Relaxed surfaces of SbP2Ac3 (Immm)

Miller indices refer to the conventional cell with roughly a = 4.5 Å, b = 13.6 Å, c = 6.4 Å. A slab's termination, or an adsorbate's site, needn't be the most stable one. Unless it was free, the lattice is the bulk crystal's, which may come from another functional.

A (001) slab (15 Ac, 10 P and 5 Sb atoms), relaxed in r2SCAN+rVV10:
30
Lattice="4.5376 0 0 0 13.7079 0 0 0 28.7716" pbc="T T F"
Sb 0 0 7.735
Ac 2.269 6.854 7.949
Ac 2.269 2.469 8.056
P 0 4.634 8.068
P 0 9.074 8.068
Ac 2.269 11.239 8.056
Ac 0 0 11.086
P 2.269 2.255 11.142
Sb 2.269 6.854 11.148
P 2.269 11.453 11.142
Ac 0 4.424 11.179
Ac 0 9.284 11.179
Sb 0 0 14.386
Ac 2.269 2.439 14.386
P 0 4.587 14.386
Ac 2.269 6.854 14.386
P 0 9.121 14.386
Ac 2.269 11.269 14.386
P 2.269 2.255 17.629
Ac 0 4.424 17.592
Sb 2.269 6.854 17.623
Ac 0 9.284 17.592
P 2.269 11.453 17.629
Ac 0 0 17.686
Ac 2.269 2.469 20.716
P 0 4.634 20.704
P 0 9.074 20.704
Ac 2.269 11.239 20.716
Ac 2.269 6.854 20.822
Sb 0 0 21.037

A (130) slab (15 Ac, 10 P and 5 Sb atoms), relaxed in r2SCAN+rVV10:
30
Lattice="6.4858 0 0 -3.2429 9.6593 0 0 0 28.9149" pbc="T T F"
Sb 0 6.417 7.814
Ac 0 3.056 8.008
Ac 3.243 6.369 8.15
P 3.243 9.635 8.121
Ac 3.243 0.097 8.179
P 3.243 3.179 8.168
Ac 3.243 9.531 11.132
P 3.243 6.399 11.206
P 0 9.645 11.232
Sb 0 3.216 11.264
Ac 3.243 3.179 11.253
Ac 0 6.538 11.296
Ac 3.243 6.316 14.33
P 0 6.459 14.415
Sb 0 0 14.457
Ac 3.243 0 14.457
P 3.243 3.2 14.499
Ac 0 3.344 14.585
Ac 3.243 3.122 17.619
P 3.243 0.014 17.683
P 0 3.26 17.709
Sb 3.243 6.443 17.651
Ac 0 6.48 17.662
Ac 0 0.129 17.783
P 0 6.48 20.747
Ac 0 9.562 20.736
P 0 0.024 20.794
Ac 0 3.291 20.765
Ac 3.243 6.604 20.907
Sb 3.243 3.243 21.1
